Relaxed crystal structures

Cu(SO2)4(AsF6)2 (P21/c), relaxed in r2SCAN+rVV10:
{"group": "P2_1/c", "cell": {"a": 7.396, "b": 12.672, "c": 8.722, "beta": 105.58}, "sites": [["Cu", "2a", 0, 0, 0], ["As", "4e", 0.3189, 0.1342, 0.7885], ["S", "4e", 0.2003, 0.7143, 0.4627], ["S", "4e", 0.2685, 0.0505, 0.3406], ["O", "4e", 0.1344, 0.6331, 0.5555], ["O", "4e", 0.1601, 0.6959, 0.2954], ["O", "4e", 0.1842, 0.0738, 0.1715], ["O", "4e", 0.2081, 0.545, 0.8984], ["F", "4e", 0.1522, 0.1486, 0.607], ["F", "4e", 0.184, 0.0309, 0.8367], ["F", "4e", 0.2002, 0.2236, 0.8745], ["F", "4e", 0.4354, 0.0404, 0.7031], ["F", "4e", 0.4568, 0.2329, 0.7422], ["F", "4e", 0.4832, 0.1151, 0.9718]]}

Cu2OF2 (Fddd), relaxed in r2SCAN+rVV10:
{"group": "Fddd", "origin": 2, "cell": {"a": 5.8, "b": 9.621, "c": 10.05}, "sites": [["Cu", "16c", 0, 0, 0], ["O", "8a", 0.125, 0.125, 0.125], ["F", "16g", 0.125, 0.125, 0.8673]]}

Cu2OF2 (C2/c), relaxed in r2SCAN+rVV10:
{"group": "C2/c", "cell": {"a": 10.009, "b": 4.486, "c": 5.229, "beta": 111.36}, "sites": [["Cu", "8f", 0.0996, 0.2321, 0.059], ["O", "4e", 0, 0.0174, 0.25], ["F", "8f", 0.1789, 0.4757, 0.842]]}

CsCu2F6 (I41/amd), relaxed in r2SCAN+rVV10:
{"group": "I4_1/amd", "origin": 2, "cell": {"a": 7.249, "c": 9.957}, "sites": [["Cs", "4a", 0, 0.75, 0.125], ["Cu", "8d", 0, 0, 0.5], ["F", "8e", 0, 0.25, 0.1776], ["F", "16g", 0.3094, 0.5594, 0.875]]}

KAgCuF6 (C2/c), relaxed in r2SCAN+rVV10:
{"group": "C2/c", "cell": {"a": 9.971, "b": 9.937, "c": 7.119, "beta": 134.05}, "sites": [["K", "4e", 0, 0.4164, 0.25], ["Ag", "4a", 0, 0, 0], ["Cu", "4c", 0.25, 0.25, 0], ["F", "4e", 0, 0.1037, 0.25], ["F", "4e", 0, 0.8012, 0.25], ["F", "8f", 0.2091, 0.3794, 0.1446], ["F", "8f", 0.2254, 0.3843, 0.7911]]}

CsAgCuF6 (C2/c), relaxed in r2SCAN+rVV10:
{"group": "I2/a", "cell": {"a": 7.477, "b": 10.198, "c": 7.492, "beta": 92.32}, "sites": [["Cs", "4e", 0.25, 0.5998, 0], ["Ag", "4a", 0, 0, 0], ["Cu", "4d", 0.25, 0.25, 0.25], ["F", "4e", 0.25, 0.9121, 0], ["F", "4e", 0.25, 0.2578, 0], ["F", "8f", 0.074, 0.1166, 0.2328], ["F", "8f", 0.0713, 0.1236, 0.7451]]}

CsKCu4F12 (I-4m2), relaxed in r2SCAN:
{"group": "I-4m2", "cell": {"a": 7.131, "c": 10.277}, "sites": [["Cs", "2a", 0, 0, 0], ["K", "2c", 0, 0.5, 0.25], ["Cu", "8i", 0.2498, 0, 0.374], ["F", "4e", 0, 0, 0.3087], ["F", "4f", 0, 0.5, 0.5598], ["F", "8g", 0.3078, 0.3078, 0], ["F", "8h", 0.3003, 0.8003, 0.25]]}

CsRbCu4F12 (I-4m2), relaxed in r2SCAN+rVV10:
{"group": "I-4m2", "cell": {"a": 7.228, "c": 9.899}, "sites": [["Cs", "2a", 0, 0, 0], ["Rb", "2c", 0, 0.5, 0.25], ["Cu", "8i", 0.2513, 0, 0.3756], ["F", "4e", 0, 0, 0.3052], ["F", "4f", 0, 0.5, 0.5448], ["F", "8g", 0.3083, 0.3083, 0], ["F", "8h", 0.3086, 0.8086, 0.25]]}

CsRbCu4F12 (C2), relaxed in r2SCAN+U+rVV10:
{"group": "I2", "cell": {"a": 6.979, "b": 10.306, "c": 7.227, "beta": 89.19}, "sites": [["Cs", "2a", 0, 0.6201, 0], ["Rb", "2b", 0.5, 0.358, 0], ["Cu", "4c", 0.7508, 0.0002, -0.0002], ["Cu", "4c", 0.0005, 0.2524, 0.2493], ["F", "2a", 0, 0.9302, 0], ["F", "2b", 0.5, 0.0698, 0], ["F", "2a", 0, 0.3092, 0], ["F", "2b", 0.5, 0.6965, 0], ["F", "4c", 0.8044, 0.1335, 0.2054], ["F", "4c", 0.6989, 0.872, 0.7866], ["F", "4c", 0.8115, 0.1262, 0.7987], ["F", "4c", 0.6896, 0.8788, 0.2063]]}

CuPd2F6 (P21/c), relaxed in r2SCAN+rVV10:
{"group": "P2_1/n", "cell": {"a": 4.862, "b": 4.781, "c": 9.904, "beta": 91.62}, "sites": [["Cu", "2a", 0, 0, 0], ["Pd", "4e", 0.0042, 0.0163, 0.3357], ["F", "4e", 0.3065, 0.2594, 0.0014], ["F", "4e", 0.3385, 0.3086, 0.3441], ["F", "4e", 0.3336, 0.2564, 0.6693]]}

CsRbCu4F12 (Pmn21), relaxed in r2SCAN+rVV10:
{"group": "Pmn2_1", "cell": {"a": 7.145, "b": 7.062, "c": 10.123}, "sites": [["Cs", "2a", 0, 0.7381, 0.6289], ["Rb", "2a", 0, 0.2398, 0.8743], ["Cu", "4b", 0.2499, 0.7507, 0], ["Cu", "2a", 0, 0.0332, 0.2395], ["Cu", "2a", 0, 0.5334, 0.2609], ["F", "2a", 0, 0.7121, 0.9407], ["F", "2a", 0, 0.213, 0.5608], ["F", "2a", 0, 0.7877, 0.3194], ["F", "2a", 0, 0.2877, 0.18], ["F", "4b", 0.1835, 0.9728, 0.1061], ["F", "4b", 0.1867, 0.4725, 0.3927], ["F", "4b", 0.2132, 0.5899, 0.1463], ["F", "4b", 0.2143, 0.0851, 0.355]]}

CsRbCu4F12 (P21), relaxed in r2SCAN+rVV10:
{"group": "P2_1", "cell": {"a": 7.024, "b": 7.165, "c": 10.068, "beta": 90.8}, "sites": [["Cs", "2a", 0.0126, 0, 0.1281], ["Rb", "2a", 0.4894, 0.5071, 0.6272], ["Cu", "2a", 0.0015, 0.2691, 0.5013], ["Cu", "2a", 0.2151, 0.0023, 0.7569], ["Cu", "2a", 0.2893, 0.504, 0.2659], ["Cu", "2a", 0.498, 0.2399, 0.0008], ["F", "2a", 0.0394, 0.4988, 0.186], ["F", "2a", 0.0546, 0.0179, 0.4511], ["F", "2a", 0.1607, 0.2477, 0.6501], ["F", "2a", 0.1608, 0.7855, 0.6497], ["F", "2a", 0.2182, 0.6973, 0.3958], ["F", "2a", 0.2355, 0.3254, 0.3978], ["F", "2a", 0.2719, 0.1788, 0.8942], ["F", "2a", 0.2855, 0.8121, 0.8959], ["F", "2a", 0.3431, 0.282, 0.148], ["F", "2a", 0.3433, 0.7006, 0.1472], ["F", "2a", 0.4549, 0.0105, 0.6681], ["F", "2a", 0.4641, 0.4908, 0.9366]]}
